Relaxed structures: monolayer ZrS3 on In(001)

The learned potential PET-MAD placed the sheet on the contact. DFT then relaxed the sheet and the contact's outer planes.

The sheet on a slab of the contact (In44S36Zr12), relaxed in r2SCAN+rVV10:
92
Lattice="-7.2693 0 0 -3.6346 -15.4644 0 0 0 30.6311" pbc="T T F"
In -5.782 -14.761 6.992
In -10.078 -13.356 6.992
In -7.104 -11.95 6.992
In -4.13 -10.544 6.992
In -8.426 -9.138 6.992
In -5.452 -7.732 6.992
In -2.478 -6.326 6.992
In -6.774 -4.92 6.992
In -3.8 -3.515 6.992
In -0.826 -2.109 6.992
In -5.122 -0.703 6.992
In -7.93 -14.059 9.481
In -4.956 -12.653 9.481
In -9.252 -11.247 9.481
In -6.278 -9.841 9.481
In -3.304 -8.435 9.481
In -7.6 -7.029 9.481
In -4.626 -5.623 9.481
In -1.652 -4.218 9.481
In -5.948 -2.812 9.481
In -2.974 -1.406 9.481
In 0 0 9.481
In -5.782 -14.761 11.954
In -10.078 -13.356 11.954
In -7.104 -11.95 11.954
In -4.13 -10.544 11.954
In -8.426 -9.138 11.954
In -5.452 -7.732 11.954
In -2.478 -6.326 11.954
In -6.774 -4.92 11.954
In -3.8 -3.515 11.954
In -0.826 -2.109 11.954
In -5.122 -0.703 11.954
In -4.986 -12.677 14.413
In -5.887 -2.874 14.43
In -7.991 -14.057 14.537
In -9.222 -11.256 14.505
In -6.265 -9.797 14.515
In -3.267 -8.487 14.501
In -7.638 -6.958 14.462
In -4.62 -5.704 14.528
In -1.712 -4.151 14.515
In -2.949 -1.324 14.488
In -7.241 -0.054 14.581
S -7.348 -13.652 17.727
S -3.71 -13.649 17.733
S -7.347 -11.582 17.72
S -3.708 -11.577 17.718
S -7.348 -8.506 17.747
S -3.708 -8.485 17.718
S -7.346 -6.433 17.718
S -3.714 -6.414 17.741
S -7.346 -3.331 17.71
S -3.713 -3.342 17.727
S -7.349 -1.26 17.738
S -3.708 -1.271 17.721
Zr -9.163 -12.612 19.325
Zr -5.524 -12.612 19.324
Zr -5.53 -7.46 19.328
Zr -1.892 -7.458 19.331
Zr -5.53 -2.304 19.325
Zr -1.898 -2.305 19.325
S -9.163 -15.191 20.198
S -5.53 -15.19 20.198
S -9.164 -10.035 20.199
S -5.527 -10.036 20.198
S -5.532 -4.881 20.198
S -1.892 -4.881 20.198
S -7.345 -12.613 21.18
S -3.711 -12.613 21.182
S -7.345 -7.457 21.187
S -3.712 -7.459 21.185
S -7.347 -2.304 21.181
S -3.712 -2.303 21.182
Zr -7.346 -15.19 22.075
Zr -3.712 -15.191 22.074
Zr -7.345 -10.036 22.075
Zr -3.711 -10.036 22.077
Zr -7.347 -4.88 22.077
Zr -3.712 -4.881 22.074
S -9.164 -14.154 23.643
S -5.528 -14.155 23.644
S -9.162 -11.072 23.645
S -5.529 -11.072 23.645
S -9.162 -9.001 23.646
S -5.529 -9.001 23.646
S -5.529 -5.915 23.645
S -1.896 -5.915 23.645
S -5.528 -3.843 23.644
S -1.896 -3.844 23.644
S -5.529 -0.761 23.644
S -1.894 -0.761 23.643

The sheet on a slab of the contact (In55S36Zr12), relaxed in r2SCAN+rVV10:
103
Lattice="-7.2693 0 0 -3.6346 -15.4644 0 0 0 33.1683" pbc="T T F"
In -7.93 -14.059 7.107
In -4.956 -12.653 7.107
In -9.252 -11.247 7.107
In -6.278 -9.841 7.107
In -3.304 -8.435 7.107
In -7.6 -7.029 7.107
In -4.626 -5.623 7.107
In -1.652 -4.218 7.107
In -5.948 -2.812 7.107
In -2.974 -1.406 7.107
In 0 0 7.107
In -5.782 -14.761 9.542
In -10.078 -13.356 9.542
In -7.104 -11.95 9.542
In -4.13 -10.544 9.542
In -8.426 -9.138 9.542
In -5.452 -7.732 9.542
In -2.478 -6.326 9.542
In -6.774 -4.92 9.542
In -3.8 -3.515 9.542
In -0.826 -2.109 9.542
In -5.122 -0.703 9.542
In -7.93 -14.059 12.017
In -4.956 -12.653 12.017
In -9.252 -11.247 12.017
In -6.278 -9.841 12.017
In -3.304 -8.435 12.017
In -7.6 -7.029 12.017
In -4.626 -5.623 12.017
In -1.652 -4.218 12.017
In -5.948 -2.812 12.017
In -2.974 -1.406 12.017
In 0 0 12.017
In -5.782 -14.761 14.499
In -10.078 -13.356 14.499
In -7.104 -11.95 14.499
In -4.13 -10.544 14.499
In -8.426 -9.138 14.499
In -5.452 -7.732 14.499
In -2.478 -6.326 14.499
In -6.774 -4.92 14.499
In -3.8 -3.515 14.499
In -0.826 -2.109 14.499
In -5.122 -0.703 14.499
In -4.977 -12.673 16.894
In -7.63 -6.978 16.936
In -5.904 -2.856 16.915
In -7.971 -14.049 17.005
In -9.24 -11.246 16.973
In -6.266 -9.812 16.991
In -3.281 -8.468 16.975
In -4.622 -5.674 16.991
In -1.694 -4.168 16.985
In -2.955 -1.34 16.954
In -7.243 -0.034 17.038
S -7.218 -13.606 20.221
S -3.579 -13.6 20.225
S -7.222 -11.536 20.214
S -3.583 -11.529 20.215
S -7.221 -8.457 20.244
S -3.584 -8.441 20.218
S -7.218 -6.385 20.216
S -3.585 -6.37 20.234
S -7.221 -3.283 20.205
S -3.589 -3.296 20.223
S -7.227 -1.213 20.235
S -3.587 -1.224 20.218
Zr -9.036 -12.565 21.818
Zr -5.398 -12.565 21.818
Zr -5.403 -7.412 21.824
Zr -1.765 -7.411 21.826
Zr -5.406 -2.258 21.819
Zr -1.774 -2.259 21.819
S -9.037 -15.144 22.694
S -5.404 -15.143 22.694
S -9.037 -9.989 22.696
S -5.401 -9.99 22.696
S -5.406 -4.834 22.695
S -1.767 -4.834 22.695
S -7.218 -12.567 23.674
S -3.584 -12.566 23.675
S -7.219 -7.411 23.682
S -3.585 -7.412 23.68
S -7.222 -2.258 23.675
S -3.588 -2.257 23.676
Zr -7.221 -15.143 24.571
Zr -3.586 -15.144 24.57
Zr -7.219 -9.99 24.572
Zr -3.584 -9.99 24.573
Zr -7.221 -4.833 24.574
Zr -3.586 -4.834 24.571
S -9.038 -14.107 26.138
S -5.403 -14.108 26.139
S -9.036 -11.026 26.141
S -5.402 -11.026 26.14
S -9.036 -8.955 26.142
S -5.402 -8.955 26.142
S -5.403 -5.868 26.141
S -1.77 -5.868 26.141
S -5.403 -3.797 26.14
S -1.77 -3.797 26.14
S -5.404 -0.714 26.139
S -1.768 -0.715 26.139
